Relaxed structures: Fm-3m KF(100) on Pnnm CaBr2(100)

11 cells of KF(100) on 5 of CaBr2(100), with [01-3] along [01-1]; the film is strained by +0.0% and −2.4% in the plane and +0.7% along its normal. The learned potential PET-MAD placed the film on the substrate, for up to three pairs of terminations. DFT then relaxed up to 6 Å on each side of the interface, with the rest of the substrate held and the rest of the film rigid, and the same atoms of each slab alone.

The interface (60 Br, 30 Ca, 77 F and 77 K atoms), relaxed in r2SCAN+rVV10:
244
Lattice="4.3331 6.8963 0 -17.3323 6.8963 0 0 0 51.84" pbc="T T F"
Br -4.333 2.898 6.569
Br 0 2.898 6.569
Br -13 9.795 6.569
Br -8.667 9.795 6.569
Br -4.333 9.795 6.569
Ca -6.499 3.378 8.283
Ca -2.166 3.378 8.283
Ca -15.165 10.275 8.283
Ca -10.832 10.275 8.283
Ca -6.499 10.275 8.283
Br -2.168 0.948 9.843
Br -15.167 7.845 9.843
Br -10.834 7.845 9.843
Br -6.501 7.845 9.843
Br -2.168 7.845 9.843
Br -8.666 4.471 9.925
Br -4.333 4.471 9.925
Br 0 4.471 9.925
Br -12.999 11.367 9.925
Br -8.666 11.367 9.925
Ca -13.001 6.867 11.515
Ca -8.668 6.867 11.515
Ca -4.335 6.867 11.515
Ca -0.002 6.867 11.515
Ca -13.001 13.764 11.515
Br -10.833 5.697 13.008
Br -6.5 5.697 13.008
Br -2.166 5.697 13.008
Br 2.166 5.697 13.008
Br -10.833 12.593 13.008
Br -4.333 2.249 13.335
Br 0 2.249 13.335
Br -12.999 9.145 13.335
Br -8.666 9.145 13.335
Br -4.333 9.145 13.335
Ca -6.5 3.448 14.82
Ca -2.167 3.448 14.82
Ca 2.167 3.448 14.82
Ca -10.833 10.344 14.82
Ca -6.5 10.344 14.82
Br -8.666 4.648 16.306
Br -4.333 4.648 16.306
Br 0 4.648 16.306
Br -12.999 11.544 16.306
Br -8.666 11.544 16.306
Br -2.167 1.2 16.633
Br -15.166 8.096 16.633
Br -10.833 8.096 16.633
Br -6.5 8.096 16.633
Br -2.166 8.096 16.633
Ca 0 0 18.118
Ca -12.999 6.896 18.118
Ca -8.666 6.896 18.118
Ca -4.333 6.896 18.118
Ca 0 6.896 18.118
Br -10.833 5.697 19.603
Br -6.5 5.697 19.603
Br -2.166 5.697 19.603
Br 2.166 5.697 19.603
Br -10.833 12.593 19.603
Br -4.333 2.249 19.931
Br 0 2.249 19.931
Br -12.999 9.145 19.931
Br -8.666 9.145 19.931
Br -4.333 9.145 19.931
Ca -6.496 3.44 21.408
Ca -2.169 3.44 21.409
Ca -15.164 10.336 21.409
Ca -10.831 10.337 21.407
Ca -6.502 10.338 21.41
Br -8.662 4.715 22.812
Br -4.331 4.722 22.825
Br -0.003 4.717 22.812
Br -12.991 11.615 22.814
Br -8.67 11.62 22.823
Br -15.158 8.259 23.397
Br -6.501 8.278 23.421
Br -2.158 8.27 23.416
Br -2.17 1.403 23.458
Br -10.835 8.301 23.454
Ca -8.671 6.796 24.731
Ca 0.004 6.789 24.747
Ca -12.996 13.702 24.735
Ca -12.994 6.807 24.761
Ca -4.326 6.815 24.75
Br 2.177 5.693 26.134
Br -10.823 5.717 26.162
Br -6.503 5.821 26.204
Br -2.16 5.821 26.232
Br -10.835 12.8 26.273
F -0.664 1.752 29.249
K -0.076 4.279 29.249
F -4.604 8.031 29.248
K -3.224 2.39 29.319
F -5.788 2.995 29.326
K -8.347 3.658 29.274
K -5.199 5.508 29.332
F 0.497 6.793 29.324
F -12.885 7.411 29.272
K -2.058 7.385 29.338
K -15.443 8.005 29.314
K -7.162 8.642 29.311
F -9.725 9.267 29.274
K -12.289 9.922 29.292
K -9.139 11.786 29.283
F -2.646 4.875 29.435
K 3.062 6.133 29.357
F -7.783 6.157 29.4
K -10.335 6.757 29.355
F -14.854 10.511 29.356
F -6.582 11.137 29.398
F -11.72 12.408 29.444
K -0.662 1.761 31.938
F -8.342 3.628 31.942
F -0.069 4.26 31.934
K -4.609 8.028 31.942
K -9.723 9.283 31.941
F -12.283 9.893 31.946
F -9.132 11.786 31.946
F -3.223 2.373 31.955
K -5.784 3.013 31.96
K -2.63 4.886 31.996
F -5.198 5.523 31.967
K -7.765 6.139 31.985
F 3.065 6.153 31.978
F -10.33 6.779 31.977
K 0.505 6.766 31.964
K -12.888 7.395 31.95
F -2.054 7.404 31.97
F -15.442 8.025 31.958
F -7.166 8.647 31.954
K -14.844 10.531 31.965
K -6.572 11.156 31.982
K -11.697 12.407 32
F -0.667 1.753 34.617
K -3.227 2.38 34.617
F -5.787 3.007 34.617
K -8.348 3.634 34.617
K -0.076 4.261 34.617
F -2.636 4.888 34.617
K -5.197 5.515 34.617
F -7.757 6.142 34.617
K 3.076 6.142 34.617
K -10.317 6.769 34.617
F 0.515 6.769 34.617
F -12.878 7.396 34.617
K -2.045 7.396 34.617
K -15.438 8.023 34.617
F -4.606 8.023 34.617
K -7.166 8.65 34.617
F -9.727 9.277 34.617
K -12.287 9.903 34.617
F -14.848 10.53 34.617
F -6.575 11.157 34.617
K -9.136 11.784 34.617
F -11.696 12.411 34.617
K -0.667 1.753 37.273
F -3.227 2.38 37.273
K -5.787 3.007 37.273
F -8.348 3.634 37.273
F -0.076 4.261 37.273
K -2.636 4.888 37.273
F -5.197 5.515 37.273
K -7.757 6.142 37.273
F 3.076 6.142 37.273
F -10.317 6.769 37.273
K 0.515 6.769 37.273
K -12.878 7.396 37.273
F -2.045 7.396 37.273
F -15.438 8.023 37.273
K -4.606 8.023 37.273
F -7.166 8.65 37.273
K -9.727 9.277 37.273
F -12.287 9.903 37.273
K -14.848 10.53 37.273
K -6.575 11.157 37.273
F -9.136 11.784 37.273
K -11.696 12.411 37.273
F -0.667 1.753 39.929
K -3.227 2.38 39.929
F -5.787 3.007 39.929
K -8.348 3.634 39.929
K -0.076 4.261 39.929
F -2.636 4.888 39.929
K -5.197 5.515 39.929
F -7.757 6.142 39.929
K 3.076 6.142 39.929
K -10.317 6.769 39.929
F 0.515 6.769 39.929
F -12.878 7.396 39.929
K -2.045 7.396 39.929
K -15.438 8.023 39.929
F -4.606 8.023 39.929
K -7.166 8.65 39.929
F -9.727 9.277 39.929
K -12.287 9.903 39.929
F -14.848 10.53 39.929
F -6.575 11.157 39.929
K -9.136 11.784 39.929
F -11.696 12.411 39.929
K -0.657 1.76 42.587
F -3.225 2.387 42.597
K -5.778 3.014 42.587
F -8.346 3.641 42.597
F -0.074 4.268 42.597
K -2.627 4.895 42.587
F -5.194 5.522 42.597
K -7.748 6.149 42.587
F 3.078 6.149 42.597
F -10.315 6.776 42.597
K 0.524 6.776 42.587
K -12.869 7.403 42.587
F -2.043 7.402 42.597
F -15.436 8.029 42.597
K -4.596 8.03 42.587
F -7.164 8.656 42.597
K -9.717 9.284 42.587
F -12.285 9.91 42.597
K -14.838 10.537 42.587
K -6.566 11.165 42.587
F -9.134 11.791 42.597
K -11.687 12.418 42.587
F -0.668 1.753 45.224
K -3.227 2.38 45.246
F -5.789 3.007 45.224
K -8.348 3.634 45.246
K -0.076 4.261 45.246
F -2.638 4.888 45.224
K -5.197 5.515 45.246
F -7.759 6.142 45.224
K 3.075 6.142 45.246
K -10.318 6.769 45.246
F 0.514 6.769 45.224
F -12.88 7.396 45.224
K -2.045 7.396 45.246
K -15.438 8.023 45.246
F -4.607 8.023 45.224
K -7.166 8.65 45.246
F -9.728 9.276 45.224
K -12.287 9.904 45.246
F -14.849 10.53 45.224
F -6.577 11.157 45.224
K -9.136 11.784 45.246
F -11.698 12.411 45.224

The strained slab of Fm-3m KF(100) alone (77 F and 77 K atoms), relaxed in r2SCAN+rVV10:
154
Lattice="4.3331 6.8963 0 -17.3323 6.8963 0 0 0 30.24" pbc="T T F"
K -3.224 2.379 7.147
K -8.345 3.633 7.147
K -0.073 4.26 7.147
K -5.194 5.514 7.147
K 3.078 6.141 7.147
K -10.315 6.768 7.147
K -2.043 7.395 7.147
K -15.436 8.022 7.147
K -7.164 8.649 7.147
K -12.285 9.903 7.147
K -9.133 11.783 7.147
F -0.665 1.752 7.164
F -5.786 3.006 7.164
F -2.634 4.887 7.164
F -7.755 6.141 7.164
F 0.517 6.768 7.164
F -12.876 7.395 7.164
F -4.604 8.022 7.164
F -9.725 9.276 7.164
F -14.846 10.53 7.164
F -6.573 11.156 7.164
F -11.694 12.41 7.164
K -0.664 1.752 9.808
F -3.225 2.38 9.802
K -5.785 3.006 9.808
F -8.346 3.633 9.802
F -0.074 4.26 9.802
K -2.634 4.887 9.808
F -5.195 5.514 9.802
K -7.754 6.141 9.808
F 3.077 6.141 9.802
F -10.316 6.768 9.802
K 0.518 6.768 9.808
K -12.875 7.395 9.808
F -2.044 7.395 9.802
F -15.437 8.022 9.802
K -4.603 8.022 9.808
F -7.164 8.649 9.802
K -9.724 9.276 9.808
F -12.286 9.903 9.802
K -14.845 10.53 9.808
K -6.573 11.156 9.808
F -9.134 11.784 9.802
K -11.694 12.41 9.808
F -0.664 1.752 12.463
K -3.224 2.379 12.463
F -5.785 3.006 12.463
K -8.345 3.633 12.463
K -0.073 4.26 12.463
F -2.633 4.887 12.463
K -5.194 5.514 12.463
F -7.754 6.141 12.463
K 3.078 6.141 12.463
K -10.315 6.768 12.463
F 0.518 6.768 12.463
F -12.875 7.394 12.463
K -2.042 7.395 12.463
K -15.435 8.021 12.463
F -4.603 8.021 12.463
K -7.163 8.648 12.463
F -9.724 9.275 12.463
K -12.284 9.902 12.463
F -14.845 10.529 12.463
F -6.572 11.156 12.463
K -9.133 11.783 12.463
F -11.693 12.41 12.463
K -0.664 1.752 15.12
F -3.224 2.379 15.12
K -5.785 3.006 15.12
F -8.345 3.633 15.12
F -0.073 4.26 15.12
K -2.633 4.887 15.12
F -5.194 5.514 15.12
K -7.754 6.141 15.12
F 3.078 6.141 15.12
F -10.315 6.768 15.12
K 0.518 6.768 15.12
K -12.875 7.394 15.12
F -2.042 7.395 15.12
F -15.435 8.021 15.12
K -4.603 8.021 15.12
F -7.163 8.648 15.12
K -9.724 9.275 15.12
F -12.284 9.902 15.12
K -14.845 10.529 15.12
K -6.572 11.156 15.12
F -9.133 11.783 15.12
K -11.693 12.41 15.12
F -0.664 1.752 17.776
K -3.224 2.379 17.776
F -5.785 3.006 17.776
K -8.345 3.633 17.776
K -0.073 4.26 17.776
F -2.633 4.887 17.776
K -5.194 5.514 17.776
F -7.754 6.141 17.776
K 3.078 6.141 17.776
K -10.315 6.768 17.776
F 0.518 6.768 17.776
F -12.875 7.394 17.776
K -2.042 7.395 17.776
K -15.435 8.021 17.776
F -4.603 8.021 17.776
K -7.163 8.648 17.776
F -9.724 9.275 17.776
K -12.284 9.902 17.776
F -14.845 10.529 17.776
F -6.572 11.156 17.776
K -9.133 11.783 17.776
F -11.693 12.41 17.776
K -0.654 1.759 20.434
F -3.222 2.386 20.444
K -5.776 3.013 20.434
F -8.343 3.64 20.444
F -0.071 4.267 20.444
K -2.624 4.894 20.434
F -5.192 5.521 20.444
K -7.745 6.148 20.434
F 3.081 6.147 20.444
F -10.313 6.774 20.444
K 0.527 6.775 20.434
K -12.866 7.402 20.434
F -2.04 7.401 20.444
F -15.434 8.028 20.444
K -4.594 8.029 20.434
F -7.161 8.655 20.444
K -9.715 9.283 20.434
F -12.282 9.909 20.444
K -14.836 10.536 20.434
K -6.563 11.163 20.434
F -9.131 11.79 20.444
K -11.684 12.417 20.434
F -0.665 1.752 23.071
K -3.224 2.379 23.093
F -5.786 3.006 23.071
K -8.345 3.633 23.093
K -0.073 4.26 23.093
F -2.635 4.887 23.071
K -5.194 5.514 23.093
F -7.756 6.141 23.071
K 3.078 6.141 23.093
K -10.315 6.768 23.093
F 0.516 6.767 23.071
F -12.877 7.394 23.071
K -2.043 7.395 23.093
K -15.436 8.022 23.093
F -4.605 8.021 23.071
K -7.163 8.649 23.093
F -9.725 9.275 23.071
K -12.284 9.902 23.093
F -14.846 10.529 23.071
F -6.574 11.156 23.071
K -9.133 11.783 23.093
F -11.695 12.41 23.071
